Relaxed surfaces of Hf3Se4 (P63/m)

Miller indices refer to the conventional cell with roughly a = 10.3 Å, c = 3.7 Å. A slab's termination, or an adsorbate's site, needn't be the most stable one. Unless it was free, the lattice is the bulk crystal's, which may come from another functional.

A (0001) slab (18 Hf and 24 Se atoms), relaxed in r2SCAN+rVV10:
42
Lattice="10.2569 0 0 -5.1284 8.8827 0 0 0 24.2098" pbc="T T F"
Se 3.96 0.503 7.043
Se 7.841 3.178 7.043
Se 3.584 5.201 7.043
Se 0 5.922 7.475
Hf 6.208 1.336 8.024
Hf 3.181 2.839 8.024
Hf 5.996 4.708 8.024
Hf -1.305 4.439 9.27
Hf 1.936 5.533 9.27
Hf -0.632 7.793 9.27
Se 1.049 2.963 9.419
Se -3.087 6.493 9.419
Se 2.038 8.309 9.419
Se 5.128 2.961 9.597
Se 3.287 0.48 11.092
Se 8.198 2.607 11.092
Se 3.901 5.796 11.092
Se 0 5.922 11.132
Hf 5.942 1.061 11.224
Hf 3.076 3.207 11.224
Hf 6.367 4.615 11.224
Hf -1.239 4.268 12.986
Hf 2.052 5.676 12.986
Hf -0.813 7.822 12.986
Se 5.128 2.961 13.078
Se 1.228 3.086 13.118
Se -3.069 6.276 13.118
Se 1.842 8.403 13.118
Se 0 5.922 14.612
Se 3.09 0.573 14.791
Se 8.215 2.389 14.791
Se 4.08 5.92 14.791
Hf 5.76 1.09 14.94
Hf 3.192 3.35 14.94
Hf 6.433 4.443 14.94
Hf -0.868 4.174 16.186
Hf 1.947 6.044 16.186
Hf -1.079 7.547 16.186
Se 5.128 2.961 16.735
Se 1.544 3.681 17.166
Se -2.712 5.705 17.166
Se 1.168 8.379 17.166

A (30-31) slab (30 Hf and 40 Se atoms), relaxed in r2SCAN+rVV10:
70
Lattice="10.2569 0 0 5.1284 14.179 0 0 0 27.4913" pbc="T T F"
Se 3.609 2.853 7.515
Se 7.211 4.483 8.23
Se 10.183 13.884 8.401
Hf 6.074 2.201 8.638
Se 11.889 9.001 8.785
Hf 2.043 4.263 9.019
Hf 10.814 11.373 9.101
Se 8.303 10.811 9.265
Se 10.201 5.882 9.474
Se 8.138 1.006 9.674
Hf 3.252 1.421 9.691
Hf 9.505 8.558 9.715
Se 3.916 5.836 9.801
Hf 8.993 3.468 9.933
Se 7.166 7.492 10.507
Se 1.105 2.488 10.741
Hf 6.35 4.977 10.775
Hf 12.175 7.14 10.925
Se 5.163 2.563 10.995
Hf 11.011 14.092 11.045
Se 12.18 11.748 11.266
Se 8.383 13.717 11.598
Hf 9.523 11.291 11.719
Hf 3.114 4.095 11.766
Hf 9.058 6.27 12.004
Se 3.832 8.643 12.065
Se 10.297 8.717 12.14
Se 8.234 3.8 12.359
Se 11.49 5.536 12.988
Hf 6.291 7.856 12.984
Se 7.192 10.348 12.977
Se 5.094 5.446 13.145
Hf 12.261 10.036 13.391
Se 6.934 0.457 13.479
Hf 5.936 2.926 13.528
Se 3.323 2.415 14.012
Hf 9.45 14.124 13.963
Hf 3.124 7.014 14.101
Se 10.292 11.605 14.346
Se 8.193 6.703 14.514
Hf 9.095 9.194 14.507
Se 14.152 11.515 14.504
Se 7.151 13.251 15.132
Se 5.088 8.334 15.352
Se 11.554 8.408 15.426
Hf 6.328 10.78 15.487
Hf 12.272 12.955 15.726
Hf 5.863 5.76 15.772
Se 7.003 3.333 15.893
Se 3.206 5.303 16.225
Hf 4.374 2.958 16.447
Se 5.094 0.308 16.496
Hf 13.467 9.91 16.567
Hf 9.035 12.074 16.717
Se 9.152 0.383 16.75
Se 8.219 9.559 16.984
Hf 6.392 13.583 17.559
Se 11.469 11.214 17.691
Hf 7.005 1.45 17.8
Se 2.119 1.866 17.817
Hf 5.881 8.492 17.776
Se 5.184 11.169 18.018
Se 7.082 6.239 18.227
Hf 4.571 5.677 18.39
Hf 13.342 12.788 18.472
Se 3.497 8.049 18.707
Hf 4.183 0.67 18.854
Se 5.202 3.166 19.09
Se 8.174 12.567 19.262
Se 6.648 0.018 19.976

A (10-10) slab (12 Hf and 16 Se atoms), relaxed in r2SCAN+rVV10 with the first 12 atoms held:
28
Lattice="3.6839 0 0 0 10.2569 0 0 0 31.2782" pbc="T T F"
Hf 2.763 4.348 12.615
Se 2.763 6.956 13.292
Se 0.921 3.301 14.219
Hf 0.921 5.909 14.895
Se 0.921 8.205 16.383
Se 2.763 5.128 16.716
Se 2.763 1.249 16.846
Hf 0.921 3.161 16.951
Hf 2.763 9.07 18.091
Hf 0.921 6.315 18.303
Hf 2.763 1.967 19.443
Se 0.921 3.879 19.548
Se 0.921 3.154 7.564
Se 2.763 10.255 7.609
Se 2.763 6.514 7.934
Hf 0.921 8.414 8.266
Hf 2.763 4.104 9.168
Hf 0.921 1.139 9.295
Hf 2.763 7.176 10.578
Se 0.921 5.201 10.814
Se 0.921 9.127 10.782
Se 2.763 2.1 10.973
Se 0.921 10.245 19.69
Se 2.763 7.158 20.003
Hf 2.763 9.429 21.55
Se 2.763 1.864 22.175
Se 0.921 8.272 23.222
Hf 0.921 0.488 23.536

A (11-20) slab (12 Hf and 16 Se atoms), relaxed in r2SCAN+rVV10:
28
Lattice="3.6839 0 0 0 17.7654 0 0 0 25.2569" pbc="T T F"
Se 0.921 6.051 7.378
Se 0.921 9.624 8.138
Hf 2.763 7.73 8.45
Se 0.921 14.263 8.772
Hf 2.763 4.624 8.905
Se 0.921 2.76 9.496
Hf 0.921 11.834 9.58
Se 2.763 6.587 10.726
Hf 2.763 14.425 10.715
Se 2.763 17.202 10.81
Hf 0.921 4.694 11.398
Se 2.763 11.793 11.407
Hf 0.921 1.117 11.8
Se 2.763 3.007 12.563
Se 0.921 14.759 12.693
Hf 2.763 16.648 13.457
Se 0.921 5.973 13.85
Hf 2.763 13.071 13.859
Se 0.921 0.563 14.447
Hf 0.921 3.341 14.542
Se 0.921 11.179 14.53
Hf 2.763 5.931 15.677
Se 2.763 15.005 15.761
Hf 0.921 13.142 16.352
Se 2.763 3.502 16.485
Hf 0.921 10.036 16.807
Se 2.763 8.141 17.119
Se 2.763 11.714 17.879

A (10-11) slab (24 Hf and 32 Se atoms), relaxed in r2SCAN+rVV10:
56
Lattice="10.2569 0 0 5.1284 9.6163 0 0 0 28.0444" pbc="T T F"
Se 3.675 4.634 7.188
Se 10.193 5.259 7.398
Se 12.09 8.225 8.19
Se 7.865 2.373 8.269
Hf 6.002 4.15 8.356
Hf 9.644 7.483 8.703
Hf 3.261 2.697 8.847
Se 7.169 6.321 9.095
Hf 12.208 5.604 9.163
Se 3.41 0.133 9.364
Hf 6.063 0.715 9.409
Hf 9.001 4.417 9.658
Se 11.426 3.236 10.242
Se 5.161 3.067 10.497
Se 3.839 6.438 10.902
Se 10.304 6.447 10.935
Hf 6.298 5.286 11.415
Se 12.148 9.562 11.686
Hf 9.53 8.882 11.82
Hf 3.153 4.007 11.899
Se 8.211 3.486 12.082
Se 7.207 7.566 12.477
Hf 12.245 7.006 12.713
Hf 5.95 2.099 12.817
Se 3.32 1.462 12.91
Hf 9.04 5.736 13.217
Se 11.503 4.6 13.68
Se 5.128 4.507 13.751
Se 10.258 7.932 14.294
Se 14.139 7.839 14.364
Hf 6.345 6.703 14.827
Se 6.937 1.36 15.134
Hf 4.307 0.723 15.228
Hf 3.141 5.433 15.331
Se 8.178 4.872 15.568
Se 7.174 8.952 15.962
Hf 12.232 8.432 16.145
Hf 5.856 3.557 16.225
Se 3.237 2.877 16.358
Hf 9.088 7.153 16.63
Se 5.082 5.992 17.11
Se 11.547 6.001 17.143
Se 10.224 9.372 17.548
Se 14.216 9.203 17.802
Hf 6.385 8.022 18.386
Hf 4.194 2.108 18.635
Se 6.847 2.69 18.68
Se 8.216 6.117 18.949
Hf 13.434 6.835 18.882
Hf 6.996 0.126 19.197
Hf 5.741 4.956 19.342
Hf 9.384 8.289 19.689
Se 2.392 0.45 19.776
Se 3.295 4.214 19.855
Se 5.193 7.18 20.646
Se 11.71 7.805 20.856

A (12-31) slab (30 Hf and 40 Se atoms), relaxed in r2SCAN+rVV10:
70
Lattice="10.8984 0 0 2.3361 12.411 0 0 0 28.9483" pbc="T T F"
Se 6.104 7.232 7.658
Se 1.985 8.021 8.234
Se 3.78 5.088 9.243
Se 2.694 1.672 9.266
Hf 10.693 8.816 9.353
Se 8.189 9.895 9.419
Se 6.675 0.861 9.499
Hf 7.584 7.386 9.612
Hf 4.446 7.719 9.672
Hf 4.971 2.804 9.793
Hf 6.665 12.149 9.776
Se 4.585 10.391 9.868
Hf 1.513 6.226 10.087
Se 9.881 6.545 10.51
Se 11.831 10.643 10.74
Hf 9.363 11.255 11.478
Se 6.139 6.813 11.621
Hf 6.419 9.488 11.644
Se 2.773 7.595 11.823
Se 1.511 4.122 11.852
Hf 3.193 2.01 11.959
Hf 3.98 5.181 11.993
Hf 3.222 10.198 12.176
Se 5.657 3.156 12.254
Hf 11.139 8.468 12.253
Se 6.898 12.092 12.31
Se 1.02 0.409 12.459
Se 8.706 9.189 13.093
Se 8.143 0.55 13.2
Se 5.014 9.256 13.961
Hf 5.748 1.222 14.158
Se 12.323 9.998 14.217
Se 11.258 6.6 14.289
Hf 5.102 11.881 14.303
Hf 1.836 4.424 14.465
Hf 2.836 7.683 14.483
Hf 10.469 0.226 14.645
Se 3.248 2.109 14.731
Se 4.313 5.507 14.659
Hf 9.822 10.885 14.79
Se 10.556 2.851 14.987
Se 7.428 11.557 15.748
Se 6.864 2.918 15.855
Se 3.652 11.698 16.49
Se 8.673 0.015 16.639
Hf 4.431 3.638 16.695
Se 9.913 8.951 16.694
Hf 1.45 1.909 16.772
Hf 11.591 6.926 16.955
Hf 12.377 10.097 16.989
Se 1.899 4.512 17.125
Se 3.162 7.985 17.096
Hf 9.152 2.619 17.304
Se 9.431 5.294 17.327
Hf 6.207 0.852 17.471
Se 3.739 1.464 18.209
Se 5.69 5.562 18.438
Hf 3.159 5.88 18.862
Se 10.985 1.716 19.08
Hf 10.6 9.303 19.156
Hf 11.241 12.369 19.172
Hf 11.125 4.388 19.276
Hf 7.987 4.721 19.336
Se 8.896 11.246 19.45
Se 7.382 2.212 19.529
Hf 4.878 3.29 19.595
Se 11.791 7.019 19.705
Se 1.978 10.435 19.682
Se 2.687 4.086 20.714
Se 9.467 4.875 21.291

A (21-31) slab (30 Hf and 40 Se atoms), relaxed in r2SCAN+rVV10:
70
Lattice="10.8984 0 0 -2.3361 12.411 0 0 0 27.6179" pbc="T T F"
Hf 1.216 1.975 7.895
Se 1.864 6.375 7.985
Se 3.634 2.721 8.128
Se 7.282 3.104 8.269
Se 1.662 11.481 8.373
Hf 5.736 1.108 8.76
Hf 1.573 8.848 8.764
Se -0.376 3.722 8.882
Se 0.265 0.003 9.11
Se 5.199 11.763 9.35
Hf 8.982 1.513 9.503
Hf -0.275 6.372 9.481
Se -0.896 8.889 9.481
Hf 2.15 4.179 9.898
Hf 2.674 1.037 10.122
Se 3.37 8.597 10.596
Se 4.603 4.986 10.716
Se 8.3 5.774 10.711
Hf 2.9 11.181 10.829
Hf 6.954 3.487 10.991
Se 5.142 1.483 11.217
Se 0.993 5.979 11.647
Hf 0.846 8.705 11.624
Hf 10.063 3.96 11.661
Se 8.742 1.701 12.026
Se 1.472 2.526 11.955
Se 0.476 11.35 11.97
Hf 3.462 6.606 12.489
Hf 3.876 3.33 12.71
Se 4.504 11.071 13.015
Se 5.855 7.488 13.139
Hf 8.103 5.976 13.35
Se -1.333 8.19 13.283
Hf 6.52 1.251 13.521
Se 6.362 3.933 13.623
Se 2.2 8.478 13.995
Hf 2.043 11.16 14.097
Se 9.895 4.221 14.335
Hf 0.459 6.435 14.268
Se 2.708 4.923 14.479
Se 4.058 1.34 14.603
Hf 4.686 9.081 14.908
Hf 5.1 5.805 15.129
Se 8.086 1.061 15.648
Se -0.18 10.71 15.592
Se 7.09 9.884 15.662
Hf 7.717 3.706 15.994
Se 7.569 6.432 15.97
Hf -1.501 8.451 15.956
Se 3.421 10.928 16.401
Hf 1.609 8.924 16.627
Hf 5.663 1.23 16.788
Se 0.262 6.637 16.907
Se 3.96 7.425 16.902
Se 5.192 3.814 17.022
Hf 5.888 11.374 17.496
Hf 6.412 8.232 17.72
Se 9.458 3.521 18.137
Hf 8.837 6.039 18.137
Hf -0.419 10.898 18.115
Se 3.363 0.647 18.268
Se 8.297 12.408 18.507
Se 8.939 8.689 18.735
Hf 6.99 3.563 18.854
Hf 2.827 11.303 18.858
Se 6.9 0.93 19.245
Se 1.281 9.307 19.349
Se 4.928 9.69 19.49
Se 6.698 6.036 19.633
Hf 7.346 10.436 19.723

A (21-30) slab (24 Hf and 32 Se atoms), relaxed in r2SCAN+rVV10:
56
Lattice="3.6839 0 0 0 27.1372 0 0 0 28.1647" pbc="T T F"
Se 2.763 13.648 7.126
Se 0.921 4.301 7.504
Se 0.921 23.364 7.911
Se 0.921 26.958 7.883
Hf 0.921 12.918 8.69
Hf 2.763 25.21 8.652
Se 2.763 7.641 8.852
Hf 0.921 2.213 8.958
Hf 2.763 4.853 9.371
Hf 0.921 9.395 9.704
Hf 2.763 22.298 9.674
Se 2.763 11.381 10.018
Se 0.921 20.607 10.593
Se 0.921 14.569 10.73
Se 2.763 2.513 10.791
Se 2.763 24.541 11.122
Se 0.921 5.672 11.214
Hf 2.763 7.662 11.577
Hf 0.921 12.133 11.913
Hf 0.921 22.817 12.177
Se 0.921 9.434 12.371
Se 2.763 17.654 12.362
Hf 2.763 4.41 12.742
Hf 2.763 14.888 12.658
Hf 0.921 19.431 13.12
Se 2.763 21.372 13.607
Se 2.763 12.431 13.785
Se 0.921 2.996 14.014
Se 2.763 6.696 14.15
Se 0.921 24.398 14.379
Se 0.921 15.457 14.558
Hf 2.763 17.398 15.044
Hf 0.921 5.282 15.422
Hf 0.921 21.941 15.506
Se 2.763 0.258 15.793
Se 0.921 19.175 15.803
Hf 2.763 14.012 15.988
Hf 2.763 24.696 16.252
Hf 0.921 2.03 16.587
Se 2.763 4.02 16.95
Se 0.921 12.288 17.042
Se 0.921 7.179 17.374
Se 2.763 22.26 17.435
Se 2.763 16.222 17.572
Se 0.921 25.448 18.147
Hf 2.763 0.297 18.46
Hf 0.921 14.531 18.491
Hf 0.921 4.839 18.794
Hf 2.763 7.479 19.207
Se 0.921 2.051 19.313
Hf 0.921 11.619 19.513
Hf 2.763 23.911 19.474
Se 2.763 9.871 20.281
Se 2.763 13.465 20.253
Se 2.763 5.391 20.661
Se 0.921 23.181 21.039
